Relaxed point defects in TlCl (I41/amd)

Each is one defect in a periodic cell, named by the atoms that it adds and removes. Nearby atoms may have rearranged, and its site needn't be the most stable one. Unless it was free, the lattice is the bulk crystal's, which may come from another functional.

One Cl vacancy (Cl23Tl24, charge +1), relaxed in r2SCAN+rVV10:
47
Lattice="4.4352 -8.8704 0 -2.2176 2.2176 12.0881 -8.8704 -8.8704 0" pbc="T T T"
Tl -4.426 -16.638 1.066
Tl 0.004 -12.205 1.314
Tl 0.017 -3.351 1.346
Tl -4.434 -12.176 1.35
Tl -4.449 -7.76 1.371
Tl 0.031 -7.761 1.386
Cl -6.708 -9.954 1.738
Cl -2.201 -9.972 1.722
Cl -2.22 -5.554 1.723
Cl -2.271 -14.417 1.764
Cl 2.278 -9.989 1.75
Cl 2.292 -5.577 1.752
Cl -4.478 -12.099 4.342
Cl 0.041 -7.761 4.345
Cl -4.483 -7.733 4.341
Cl 0.036 -3.392 4.34
Cl -4.437 -3.312 4.32
Tl -6.611 -10.018 4.66
Tl -2.231 -9.877 4.657
Tl -2.207 -5.606 4.665
Tl 2.173 -5.464 4.679
Tl -6.611 -5.4 4.69
Tl -2.274 -1.211 4.674
Tl -8.878 -10.035 7.423
Tl -4.417 -9.953 7.443
Tl -0.021 -10.003 7.443
Tl -4.427 -5.587 7.444
Tl -4.43 -14.396 7.486
Tl -0.006 -5.576 7.471
Cl -6.646 -12.194 7.702
Cl -2.219 -12.209 7.746
Cl -6.678 -7.775 7.742
Cl 2.229 -7.795 7.693
Cl -2.226 -3.354 7.749
Cl -2.206 -7.768 7.776
Cl -8.884 -9.991 10.363
Cl -4.418 -9.942 10.38
Cl -8.921 -5.533 10.438
Cl -4.444 -5.55 10.374
Cl 0.046 -5.533 10.426
Cl -4.456 -1.126 10.38
Tl -6.651 -12.086 10.634
Tl -2.233 1.008 10.609
Tl -6.66 -7.742 10.7
Tl -2.219 -7.735 10.735
Tl -2.237 -3.353 10.715
Tl -6.655 -3.339 10.706

One Cl vacancy (Cl23Tl24, charge -1), relaxed in r2SCAN+rVV10:
47
Lattice="4.4352 -8.8704 0 -2.2176 2.2176 12.0881 -8.8704 -8.8704 0" pbc="T T T"
Tl -4.442 -7.767 1.341
Tl 0.029 -7.787 1.322
Tl -4.405 -12.207 1.414
Tl 0.033 -12.169 1.413
Tl 0.016 -3.324 1.4
Cl -2.142 -14.389 1.731
Cl -6.617 -10.007 1.725
Cl -2.207 -9.974 1.679
Cl 2.226 -9.957 1.73
Cl -2.204 -5.564 1.671
Cl 2.193 -5.532 1.698
Tl -4.396 -16.608 1.899
Cl -4.375 -12.25 4.342
Cl -4.464 -7.809 4.295
Cl 0.018 -7.734 4.278
Cl -4.398 -3.28 4.316
Cl -0.072 -3.276 4.337
Tl -6.357 -14.711 4.592
Tl -2.198 -10.051 4.65
Tl -6.956 -9.701 4.631
Tl -6.936 -5.928 4.639
Tl -2.25 -5.461 4.623
Tl -1.951 -0.763 4.661
Tl 0.065 -5.564 7.229
Tl -4.505 -10.033 7.282
Tl 0.079 -9.943 7.301
Tl -4.504 -5.532 7.256
Tl -4.445 -14.33 7.475
Tl -8.872 -10.038 7.57
Cl -6.657 -7.778 7.742
Cl -2.247 -7.783 7.655
Cl -2.232 -3.349 7.739
Cl -2.195 -12.149 7.757
Cl 2.243 -7.719 7.809
Cl -6.669 -12.222 7.876
Cl -0.08 -5.551 10.231
Cl -4.474 -10.03 10.312
Cl -4.476 -5.545 10.276
Cl -4.405 -1.056 10.318
Cl -8.792 -5.537 10.375
Cl -8.903 -9.973 10.484
Tl -2.276 -7.791 10.599
Tl -6.618 -7.81 10.698
Tl -6.628 -3.263 10.702
Tl -2.279 -3.317 10.678
Tl -6.707 -12.39 10.925
Tl -2.264 1.287 10.89

One Tl vacancy (Cl24Tl23, charge -1), relaxed in r2SCAN+rVV10:
47
Lattice="4.4352 -8.8704 0 -2.2176 2.2176 12.0881 -8.8704 -8.8704 0" pbc="T T T"
Tl -4.43 -12.262 1.383
Tl 0.006 -12.19 1.351
Tl -4.512 -7.765 1.365
Tl 0.071 -7.758 1.356
Tl -0.002 -3.269 1.384
Cl -2.175 -14.433 1.696
Cl -6.603 -10.022 1.679
Cl -2.226 -9.988 1.705
Cl 2.188 -9.952 1.694
Cl -2.216 -5.541 1.705
Cl 2.163 -5.511 1.669
Cl -4.434 -12.196 4.339
Cl -4.419 -7.761 4.332
Cl -0.029 -7.743 4.327
Cl -4.431 -3.305 4.317
Cl -0.013 -3.307 4.34
Cl -8.869 -7.747 4.487
Tl -2.217 -9.994 4.64
Tl -6.696 -9.92 4.589
Tl -6.679 -5.576 4.595
Tl 2.251 -5.578 4.573
Tl -2.233 -5.503 4.637
Tl -2.185 -1.038 4.592
Tl -4.442 -14.44 7.379
Tl -8.873 -9.972 7.422
Tl -4.458 -10.02 7.403
Tl 0.032 -9.976 7.402
Tl -4.449 -5.551 7.4
Tl 0.025 -5.545 7.38
Cl -6.657 -12.21 7.816
Cl -2.208 -12.192 7.761
Cl -6.642 -7.776 7.797
Cl -2.22 -7.773 7.752
Cl 2.212 -7.753 7.843
Cl -2.221 -3.341 7.77
Cl -8.831 -5.542 10.346
Cl -0.05 -5.533 10.329
Cl -8.878 -9.968 10.39
Cl -4.452 -9.998 10.361
Cl -4.443 -5.539 10.356
Cl -4.424 -1.074 10.361
Tl -2.233 -7.76 10.714
Tl -6.652 -3.318 10.723
Tl -2.227 -3.292 10.737
Tl -6.662 -7.781 10.759
Tl -6.659 -12.309 10.858
Tl -2.223 1.24 10.882

One interstitial Cl atom (Cl25Tl24, charge +1), relaxed in r2SCAN+rVV10:
49
Lattice="4.4352 -8.8704 0 -2.2176 2.2176 12.0881 -8.8704 -8.8704 0" pbc="T T T"
Tl -4.905 -16.821 0.846
Tl 0.044 -12.167 1.321
Tl -4.555 -12.174 1.391
Tl -0.142 -7.762 1.385
Tl -0.061 -3.346 1.399
Tl -4.42 -7.862 1.468
Cl -2.141 -14.343 1.592
Cl -6.735 -10.009 1.673
Cl 2.17 -5.588 1.666
Cl -2.24 -10.032 1.763
Cl 2.117 -10.027 1.805
Cl -2.277 -5.554 1.759
Cl -7.807 -6.707 3.113
Cl 0.002 -7.685 4.338
Cl -4.429 -3.251 4.256
Cl -0.027 -3.257 4.346
Cl -4.378 -12.144 4.357
Cl -4.448 -7.666 4.412
Tl -6.572 -9.963 4.611
Cl -9.05 -7.889 4.618
Tl 2.166 -5.385 4.628
Tl -2.226 -9.799 4.718
Tl -2.239 -5.485 4.709
Tl -2.364 -1.154 4.77
Tl -6.489 -5.055 5.227
Tl -8.813 -10.088 7.377
Tl -4.451 -10.018 7.441
Tl 0.018 -5.621 7.399
Tl -4.53 -14.55 7.52
Tl -0.037 -10.112 7.5
Tl -4.285 -5.697 7.627
Cl -6.638 -12.249 7.724
Cl 2.188 -7.878 7.716
Cl -6.637 -7.776 7.815
Cl -2.17 -7.832 7.811
Cl -2.179 -3.363 7.766
Cl -2.255 -12.243 7.865
Cl -8.834 -10.028 10.348
Cl -0.037 -5.607 10.343
Cl -4.443 -10.007 10.4
Cl -8.955 -5.643 10.438
Cl -4.514 -1.217 10.431
Cl -4.431 -5.574 10.509
Tl -6.609 -12.144 10.641
Tl -2.176 0.863 10.59
Tl -2.187 -3.357 10.729
Tl -6.662 -7.781 10.754
Tl -2.218 -7.808 10.759
Tl -6.691 -3.432 10.794

One interstitial Cl atom (Cl25Tl24, charge -1), loosely relaxed in r2SCAN+rVV10:
49
Lattice="4.4352 -8.8704 0 -2.2176 2.2176 12.0881 -8.8704 -8.8704 0" pbc="T T T"
Tl -0.122 -7.466 0.854
Tl -4.373 -16.657 1.376
Tl -4.682 -12.427 1.382
Cl -2.812 -10.198 1.422
Tl -4.532 -7.69 1.35
Tl 0.289 -3.575 1.374
Tl 0.005 -12.079 1.49
Cl -1.622 -1.432 1.545
Cl -6.618 -9.993 1.709
Cl -2.234 -5.479 1.717
Cl -2.238 -14.306 1.758
Cl 2.151 -6.012 2.06
Cl -0.007 -9.425 2.733
Cl -4.449 -12.213 4.311
Cl -4.456 -7.685 4.301
Cl 0.141 -3.399 4.335
Cl -8.838 -7.842 4.352
Tl -2.244 -9.935 4.451
Cl -4.552 -3.447 4.469
Tl -2.217 -1.13 4.475
Tl -6.602 -9.984 4.649
Tl -6.729 -5.549 4.692
Tl -2.198 -5.46 4.68
Tl 2.281 -5.602 4.927
Cl -0.025 -7.468 5.186
Tl -8.844 -9.985 7.318
Tl -4.365 -10.005 7.339
Tl -0.033 -9.859 7.273
Tl -4.467 -5.56 7.341
Tl -4.36 -14.434 7.523
Cl -2.246 -3.313 7.518
Tl 0.006 -5.577 7.628
Cl -6.621 -7.824 7.679
Cl -6.575 -12.174 7.77
Cl -2.199 -12.195 7.793
Cl 2.313 -7.807 7.86
Cl -2.287 -7.74 7.942
Cl -8.827 -10.038 10.298
Cl -4.452 -10.008 10.307
Cl -4.496 -5.516 10.3
Cl -4.462 -0.997 10.317
Tl -2.299 -3.125 10.378
Cl -8.816 -5.496 10.45
Cl 0.012 -5.586 10.631
Tl -6.613 -12.227 10.707
Tl -6.636 -7.798 10.704
Tl -2.294 -7.837 10.819
Tl -6.622 -3.247 10.756
Tl -2.163 1.078 10.812

One interstitial Tl atom (Cl24Tl25, charge +3), relaxed in r2SCAN+rVV10:
49
Lattice="4.4352 -8.8704 0 -2.2176 2.2176 12.0881 -8.8704 -8.8704 0" pbc="T T T"
Tl -0.603 -12.187 0.896
Tl 0.605 -3.337 0.921
Tl -4.354 -16.644 1.321
Tl -4.512 -7.775 1.319
Tl 0.022 -7.759 1.319
Tl -4.424 -12.181 1.397
Cl -2.283 -14.465 1.74
Cl 2.196 -10.104 1.66
Cl -2.24 -9.908 1.72
Cl 2.277 -5.595 1.72
Cl -2.204 -5.438 1.66
Cl -6.589 -9.943 1.773
Tl -2.21 -3.34 2.984
Cl -4.436 -12.167 4.345
Cl -4.479 -7.86 4.315
Cl 0.01 -7.737 4.275
Cl -8.836 -7.642 4.312
Cl -4.311 -3.326 4.302
Cl -0.123 -3.299 4.324
Tl -2.268 -10.021 4.682
Tl -6.643 -9.91 4.74
Tl -6.687 -5.554 4.706
Tl 2.29 -5.457 4.674
Tl -2.276 -6.108 5.115
Tl -2.169 -0.529 5.115
Tl -4.412 -14.444 7.464
Tl -0.055 -10.068 7.516
Tl -4.467 -10.006 7.457
Tl -4.562 -5.549 7.536
Tl 0.087 -5.462 7.476
Tl -8.777 -10.068 7.58
Cl -2.215 -7.789 7.631
Cl -2.233 -12.205 7.701
Cl 2.22 -7.753 7.657
Cl -2.237 -3.374 7.684
Cl -6.626 -12.221 7.785
Cl -6.667 -7.802 7.769
Cl -4.448 -9.966 10.42
Cl -8.885 -5.559 10.407
Cl -4.432 -5.543 10.444
Cl -0.007 -5.515 10.401
Cl -4.461 -1.112 10.414
Cl -8.845 -9.972 10.485
Tl -2.158 -7.689 10.549
Tl -6.644 -3.409 10.611
Tl -2.285 -3.374 10.574
Tl -2.288 1.18 10.581
Tl -6.659 -7.75 10.724
Tl -6.617 -12.208 10.755

One interstitial Tl atom (Cl24Tl25, charge +1), relaxed in r2SCAN+rVV10:
49
Lattice="4.4352 -8.8704 0 -2.2176 2.2176 12.0881 -8.8704 -8.8704 0" pbc="T T T"
Tl -0.505 -11.981 0.758
Tl 0.189 -7.953 1.232
Tl 0.356 -3.358 1.205
Tl -4.173 -16.509 1.305
Tl -4.486 -7.761 1.321
Tl -4.499 -12.209 1.366
Cl -2.047 -6 1.5
Cl 2.632 -9.731 1.646
Cl -2.326 -9.965 1.702
Cl 2.245 -5.653 1.693
Cl -2.05 -14.183 1.757
Cl -6.639 -10.012 1.753
Tl -2.591 -3.443 2.835
Cl 0.062 -7.877 4.223
Cl -4.519 -12.156 4.321
Cl -4.551 -7.689 4.274
Cl -8.805 -7.65 4.28
Cl 0.063 -3.33 4.315
Tl 2.23 -5.493 4.642
Tl -2.337 -9.97 4.66
Tl -6.705 -9.917 4.721
Tl -6.707 -5.419 4.705
Tl -2.149 -6.025 4.783
Cl -4.646 -3.19 4.836
Tl -2.041 -0.748 4.839
Tl -4.513 -5.497 7.348
Tl -4.442 -14.496 7.422
Tl -0.004 -10.096 7.43
Tl -4.457 -10.003 7.403
Tl 0.083 -5.437 7.358
Cl -2.19 -7.718 7.476
Tl -8.849 -10.066 7.552
Cl 2.199 -7.801 7.671
Cl -6.6 -12.193 7.767
Cl -2.304 -12.219 7.815
Cl -6.678 -7.812 7.767
Cl -2.224 -3.397 7.762
Cl -4.472 -5.605 10.294
Cl 0.026 -5.489 10.286
Cl -4.453 -9.958 10.384
Tl -2.139 -7.623 10.35
Cl -8.9 -5.554 10.366
Cl -4.475 -1.133 10.436
Cl -8.916 -10.004 10.465
Tl -6.659 -12.189 10.714
Tl -6.714 -7.757 10.711
Tl -6.598 -3.457 10.689
Tl -2.33 -3.382 10.706
Tl -2.301 1.135 10.652

One interstitial Tl atom (Cl24Tl25, charge +2, atomic moments summing to 0.8 μB), relaxed in r2SCAN+rVV10:
49
Lattice="4.4352 -8.8704 0 -2.2176 2.2176 12.0881 -8.8704 -8.8704 0" pbc="T T T"
Tl -0.498 -12.159 1.005
Tl 0.521 -3.34 1.029
Tl -4.359 -16.652 1.321
Tl -4.502 -7.77 1.316
Tl 0.022 -7.764 1.302
Tl -4.424 -12.181 1.4
Cl 2.229 -9.914 1.594
Cl -2.229 -5.632 1.584
Cl -2.246 -14.413 1.738
Cl -2.248 -9.92 1.72
Cl 2.275 -5.583 1.725
Cl -6.614 -9.98 1.783
Tl -2.205 -3.338 3.009
Cl -4.436 -12.161 4.346
Cl -4.475 -7.774 4.291
Cl -8.842 -7.719 4.297
Cl 0.011 -7.736 4.275
Cl -4.539 -3.321 4.367
Cl 0.101 -3.279 4.419
Tl -2.276 -10.002 4.684
Tl -6.701 -5.538 4.707
Tl 2.288 -5.463 4.685
Tl -6.626 -9.913 4.758
Tl -2.262 -6.021 5
Tl -2.176 -0.61 5.002
Tl 0.09 -5.45 7.435
Tl -4.418 -14.464 7.457
Tl -0.065 -10.088 7.456
Tl -4.448 -9.992 7.479
Tl -4.556 -5.539 7.47
Tl -8.793 -10.088 7.566
Cl 2.208 -7.802 7.645
Cl -2.195 -7.74 7.615
Cl -2.247 -3.377 7.704
Cl -6.593 -12.212 7.822
Cl -2.254 -12.217 7.751
Cl -6.667 -7.805 7.794
Cl -8.888 -5.567 10.396
Cl -4.449 -5.572 10.372
Cl 0.007 -5.487 10.354
Cl -4.468 -1.124 10.368
Cl -8.88 -9.988 10.503
Cl -4.419 -9.964 10.455
Tl -2.144 -7.688 10.564
Tl -2.31 -3.381 10.617
Tl -2.307 1.163 10.596
Tl -6.669 -7.759 10.739
Tl -6.631 -3.408 10.664
Tl -6.612 -12.206 10.776

Cl in place of one Tl atom (Cl25Tl23, charge -2), loosely relaxed in r2SCAN+rVV10:
48
Lattice="4.4352 -8.8704 0 -2.2176 2.2176 12.0881 -8.8704 -8.8704 0" pbc="T T T"
Cl 3.9 -8.135 1.104
Tl 0.852 -7.826 1.249
Tl -0.172 -12.429 1.281
Tl -4.301 -7.734 1.336
Tl -4.275 -12.177 1.379
Tl 0.043 -2.807 1.408
Cl -2.081 -9.904 1.635
Cl -2.062 -5.474 1.554
Cl -2.279 -14.684 1.749
Cl 2.099 -5.117 1.697
Cl -6.301 -9.981 1.82
Cl 1.771 -10.484 2.108
Cl 0.099 -7.679 4.234
Cl -4.275 -7.701 4.316
Cl -4.605 -3.538 4.343
Cl -4.313 -12.158 4.359
Tl -2.122 -5.426 4.426
Cl 0.079 -3.143 4.387
Tl -2.08 -9.944 4.545
Tl -6.748 -5.707 4.623
Tl 2.264 -5.468 4.571
Tl -6.617 -9.834 4.704
Cl -8.989 -7.896 4.651
Tl -2.281 -1.09 4.888
Tl -4.391 -5.567 7.29
Tl -0.06 -5.488 7.271
Tl -4.51 -14.515 7.37
Tl -4.447 -10.126 7.422
Tl -0.111 -9.98 7.467
Tl -8.846 -10.027 7.563
Cl 2.068 -7.735 7.603
Cl -6.663 -12.261 7.735
Cl -2.241 -12.293 7.724
Cl -6.596 -7.794 7.781
Cl -2.27 -7.777 7.762
Cl -2.307 -3.288 7.807
Cl -0.216 -5.475 10.138
Cl -4.472 -10.046 10.349
Cl -8.888 -5.642 10.318
Cl -4.448 -5.512 10.277
Cl -4.619 -1.12 10.38
Cl -8.89 -9.933 10.48
Tl -6.702 -7.821 10.728
Tl -6.736 -3.423 10.654
Tl -2.383 1.251 10.693
Tl -2.401 -7.752 10.757
Tl -2.335 -3.199 10.863
Tl -6.729 -12.604 11.327

Tl in place of one Cl atom (Cl23Tl25, charge +2), loosely relaxed in r2SCAN+rVV10:
48
Lattice="4.4352 -8.8704 0 -2.2176 2.2176 12.0881 -8.8704 -8.8704 0" pbc="T T T"
Tl -4.481 -16.652 1.091
Tl -0.019 -12.191 1.278
Tl -4.406 -12.147 1.341
Tl -4.454 -7.77 1.329
Tl -0.002 -3.373 1.309
Tl 0.033 -7.764 1.372
Cl -2.268 -14.415 1.726
Cl -6.721 -9.978 1.694
Cl -2.193 -9.95 1.703
Cl 2.271 -10.001 1.719
Cl -2.239 -5.57 1.69
Cl 2.304 -5.557 1.743
Cl -4.433 -12.09 4.339
Cl -4.553 -7.745 4.318
Cl 0.113 -7.731 4.339
Cl 0 -3.396 4.332
Cl -4.452 -3.31 4.279
Tl -6.547 -10.106 4.568
Tl -2.213 -9.828 4.629
Tl -2.224 -5.63 4.625
Tl 2.119 -5.375 4.62
Tl -6.555 -5.331 4.587
Tl -2.35 -1.285 4.581
Tl -8.844 -7.751 5.55
Tl 0.008 -9.987 7.42
Tl -4.411 -9.886 7.409
Tl -4.465 -5.618 7.398
Tl 0.004 -5.644 7.449
Tl -0.083 -1.557 7.489
Tl -4.385 -14.04 7.577
Cl -6.812 -7.813 7.64
Cl 2.352 -7.786 7.6
Cl -6.637 -12.175 7.737
Cl -2.178 -12.117 7.74
Cl -2.196 -7.761 7.735
Cl -2.277 -3.464 7.742
Cl -8.924 -10.078 10.314
Cl -4.424 -9.925 10.339
Cl -4.508 -5.598 10.317
Cl -4.4 -1.092 10.343
Cl -8.883 -5.47 10.411
Cl 0.087 -5.537 10.4
Tl -2.168 1.027 10.589
Tl -6.63 -12.078 10.721
Tl -6.705 -7.771 10.671
Tl -2.213 -7.725 10.713
Tl -2.285 -3.421 10.732
Tl -6.597 -3.295 10.729

Tl in place of one Cl atom (Cl23Tl25, charge -2, atomic moments summing to 0.9 μB), loosely relaxed in r2SCAN+rVV10:
48
Lattice="4.4352 -8.8704 0 -2.2176 2.2176 12.0881 -8.8704 -8.8704 0" pbc="T T T"
Tl -0.043 -12.18 1.237
Tl -0.144 -7.784 1.203
Tl -4.499 -7.789 1.313
Tl -0.085 -3.295 1.32
Tl -4.502 -12.264 1.375
Cl 2.041 -5.538 1.509
Cl -2.128 -14.396 1.633
Cl 2.097 -9.948 1.561
Tl -4.495 -16.611 1.71
Cl -6.621 -10.051 1.723
Cl -2.266 -10.047 1.696
Cl -2.261 -5.531 1.662
Cl -0.206 -7.776 4.171
Cl -4.407 -3.267 4.153
Cl -4.416 -12.353 4.323
Cl -4.343 -7.819 4.269
Cl -0.111 -3.186 4.273
Tl 2.116 -5.681 4.492
Tl -2.251 -0.954 4.543
Tl -6.568 -5.619 4.643
Tl -2.243 -5.449 4.629
Tl -2.254 -10.097 4.68
Tl -6.663 -9.943 4.701
Tl -8.855 -7.699 4.752
Tl 0.088 -5.491 7.339
Tl -4.446 -14.394 7.388
Tl -4.471 -10.104 7.444
Tl 0.117 -9.908 7.358
Tl -4.427 -5.589 7.383
Tl -8.917 -9.895 7.496
Cl -2.197 -7.807 7.648
Cl -2.068 -12.155 7.725
Cl -2.243 -3.357 7.674
Cl -6.706 -12.208 7.9
Cl -6.546 -7.81 7.883
Cl 2.2 -7.648 8.034
Cl -0.127 -5.518 10.281
Cl -4.434 -1.084 10.32
Cl -4.384 -10.069 10.401
Cl -4.361 -5.523 10.359
Cl -8.794 -9.889 10.543
Cl -8.692 -5.607 10.455
Tl -2.18 -7.795 10.603
Tl -2.133 -3.211 10.64
Tl -6.56 -3.344 10.687
Tl -6.554 -7.838 10.786
Tl -6.6 -12.468 11.002
Tl -2.174 1.366 11.058

Tl in place of one Cl atom (Cl23Tl25, charge -4), loosely relaxed in r2SCAN+rVV10:
48
Lattice="4.4352 -8.8704 0 -2.2176 2.2176 12.0881 -8.8704 -8.8704 0" pbc="T T T"
Tl -0.112 -7.784 1.135
Tl 0.028 -12.174 1.158
Tl -4.348 -7.823 1.227
Tl -4.429 -12.4 1.531
Cl 1.956 -5.511 1.544
Tl -0.061 -3.203 1.505
Cl -1.975 -14.471 1.558
Cl 2.05 -9.906 1.574
Cl -2.208 -5.486 1.649
Cl -6.455 -10.085 1.667
Cl -2.226 -10.123 1.653
Tl -4.42 -16.61 1.805
Cl -4.386 -3.305 3.996
Cl -4.205 -7.956 4.143
Cl -0.266 -7.699 4.06
Cl -4.233 -12.346 4.424
Cl -0.254 -3.089 4.408
Tl 2.082 -5.713 4.615
Tl -2.33 -5.451 4.64
Tl -2.334 -0.781 4.629
Tl -2.101 -10.145 4.694
Tl -6.752 -9.807 4.684
Tl -8.896 -7.627 4.693
Tl -6.439 -5.872 4.666
Tl -4.441 -14.435 7.251
Tl -4.554 -10.232 7.267
Tl 0.026 -5.397 7.3
Tl -8.981 -9.792 7.394
Tl 0.127 -9.85 7.39
Tl -4.45 -5.545 7.385
Cl -2.271 -7.837 7.54
Cl -2.044 -12.14 7.681
Cl -2.293 -3.29 7.735
Cl -6.776 -12.196 7.917
Cl -6.522 -7.82 7.874
Cl 2.139 -7.564 8.063
Cl -4.403 -10.085 10.362
Cl -8.696 -5.673 10.445
Cl -0.16 -5.502 10.37
Cl -4.482 -1.104 10.416
Cl -8.793 -9.911 10.533
Tl -2.256 -7.809 10.509
Cl -4.387 -5.505 10.464
Tl -6.646 -3.355 10.649
Tl -2.142 -3.13 10.719
Tl -6.591 -7.936 10.805
Tl -6.602 -12.546 11.067
Tl -2.206 1.4 11.185

Tl in place of one Cl atom (Cl23Tl25, charge +1, atomic moments summing to 0.4 μB), relaxed in r2SCAN+rVV10:
48
Lattice="4.4352 -8.8704 0 -2.2176 2.2176 12.0881 -8.8704 -8.8704 0" pbc="T T T"
Tl -4.412 -16.654 1.127
Tl -4.418 -12.164 1.342
Tl -0.012 -12.194 1.293
Tl 0.007 -3.373 1.311
Tl -4.473 -7.765 1.367
Tl 0.063 -7.76 1.405
Cl -6.724 -9.979 1.722
Cl -2.189 -9.95 1.683
Cl 2.28 -9.993 1.715
Cl -2.234 -5.567 1.667
Cl -2.286 -14.42 1.762
Cl 2.319 -5.561 1.753
Cl -4.429 -3.301 4.227
Cl -4.402 -12.128 4.318
Cl -4.521 -7.763 4.335
Cl 0.077 -7.72 4.344
Cl -0.041 -3.361 4.311
Tl -6.621 -10.116 4.644
Tl -2.197 -9.864 4.617
Tl -2.248 -5.61 4.615
Tl -2.259 -1.274 4.63
Tl -6.601 -5.296 4.681
Tl 2.174 -5.345 4.671
Tl -8.859 -7.706 5.295
Tl -4.408 -9.908 7.377
Tl 0.057 -9.945 7.38
Tl -4.491 -5.666 7.385
Tl 0 -5.625 7.414
Tl -0.125 -1.479 7.484
Tl -4.332 -14.092 7.607
Cl -6.878 -7.877 7.619
Cl 2.42 -7.704 7.599
Cl -6.643 -12.181 7.685
Cl -2.081 -12.052 7.703
Cl -2.193 -7.766 7.745
Cl -2.359 -3.53 7.727
Cl -4.421 -9.937 10.326
Cl -4.518 -5.603 10.323
Cl -4.416 -1.109 10.333
Cl -8.926 -10.052 10.437
Cl 0.07 -5.532 10.38
Cl -8.911 -5.527 10.582
Tl -2.191 1.029 10.587
Tl -6.647 -12.099 10.669
Tl -6.72 -7.784 10.659
Tl -2.217 -7.727 10.716
Tl -2.295 -3.425 10.708
Tl -6.612 -3.3 10.695

Tl in place of one Cl atom (Cl23Tl25, charge -1, atomic moments summing to 1.2 μB), loosely relaxed in r2SCAN+rVV10:
48
Lattice="4.4352 -8.8704 0 -2.2176 2.2176 12.0881 -8.8704 -8.8704 0" pbc="T T T"
Tl -0.027 -12.183 1.26
Tl -4.448 -7.781 1.314
Tl -0.09 -7.778 1.297
Tl -4.474 -12.276 1.416
Tl -0.049 -3.279 1.379
Tl -4.453 -16.613 1.581
Cl 2.142 -9.949 1.627
Cl -2.138 -14.411 1.659
Cl -6.6 -10.012 1.697
Cl -2.264 -10.042 1.696
Cl -2.235 -5.519 1.673
Cl 2.082 -5.547 1.66
Cl -0.157 -7.748 4.244
Cl -4.439 -3.297 4.167
Cl -4.404 -12.323 4.348
Cl -4.346 -7.795 4.257
Cl -0.104 -3.19 4.31
Tl -8.885 -7.724 4.632
Tl 2.096 -5.572 4.637
Tl -2.252 -5.464 4.634
Tl -2.314 -1.015 4.615
Tl -2.239 -10.055 4.669
Tl -6.617 -9.953 4.67
Tl -6.549 -5.605 4.655
Tl -4.417 -14.39 7.376
Tl -4.45 -10.057 7.414
Tl -8.909 -9.963 7.426
Tl 0.061 -9.944 7.401
Tl -4.431 -5.583 7.404
Tl 0.002 -5.537 7.385
Cl -2.125 -12.178 7.736
Cl -2.219 -7.804 7.693
Cl -2.244 -3.345 7.743
Cl -6.684 -12.216 7.809
Cl -6.592 -7.803 7.816
Cl 2.203 -7.696 7.89
Cl -0.044 -5.528 10.338
Cl -4.407 -10.036 10.379
Cl -8.762 -5.565 10.405
Cl -4.397 -5.542 10.376
Cl -4.398 -1.075 10.366
Cl -8.826 -9.959 10.46
Tl -2.181 -7.769 10.645
Tl -6.604 -7.825 10.743
Tl -6.583 -3.334 10.691
Tl -2.171 -3.27 10.709
Tl -6.612 -12.312 10.812
Tl -2.163 1.238 10.864

Tl in place of one Cl atom (Cl23Tl25, charge -3, atomic moments summing to 0.4 μB), loosely relaxed in r2SCAN+rVV10:
48
Lattice="4.4352 -8.8704 0 -2.2176 2.2176 12.0881 -8.8704 -8.8704 0" pbc="T T T"
Tl 0.027 -12.188 1.206
Tl -4.392 -7.809 1.236
Tl -0.098 -7.8 1.18
Tl -4.426 -12.318 1.477
Cl 2.074 -5.538 1.523
Tl -0.047 -3.272 1.474
Cl -2.049 -14.429 1.61
Cl 2.122 -9.938 1.579
Tl -4.41 -16.646 1.707
Cl -6.559 -10.061 1.657
Cl -2.221 -10.085 1.652
Cl -2.227 -5.527 1.671
Cl -0.328 -7.847 4.124
Cl -4.332 -3.225 4.074
Cl -4.185 -7.921 4.168
Cl -4.324 -12.526 4.37
Cl -0.201 -2.973 4.374
Tl 1.895 -5.747 4.549
Tl -6.672 -9.742 4.646
Tl -2.315 -0.787 4.592
Tl -2.234 -10.241 4.691
Tl -8.904 -7.532 4.676
Tl -6.344 -5.842 4.671
Tl -2.231 -5.424 4.663
Tl -4.448 -14.377 7.271
Tl -4.52 -10.174 7.338
Tl 0.112 -9.864 7.384
Tl -8.931 -9.837 7.392
Tl -4.405 -5.537 7.438
Tl 0.032 -5.437 7.391
Cl -2.242 -7.823 7.605
Cl -2.043 -12.151 7.703
Cl -6.504 -7.809 7.848
Cl -2.246 -3.278 7.756
Cl -6.766 -12.182 7.917
Cl 2.158 -7.601 8.037
Cl -4.413 -10.089 10.363
Cl -8.704 -5.649 10.442
Cl -0.185 -5.511 10.374
Cl -4.486 -1.09 10.366
Cl -8.831 -9.904 10.468
Cl -4.388 -5.507 10.476
Tl -2.262 -7.811 10.569
Tl -6.648 -3.355 10.662
Tl -2.175 -3.158 10.731
Tl -6.607 -7.902 10.772
Tl -6.637 -12.49 11.02
Tl -2.195 1.327 11.083
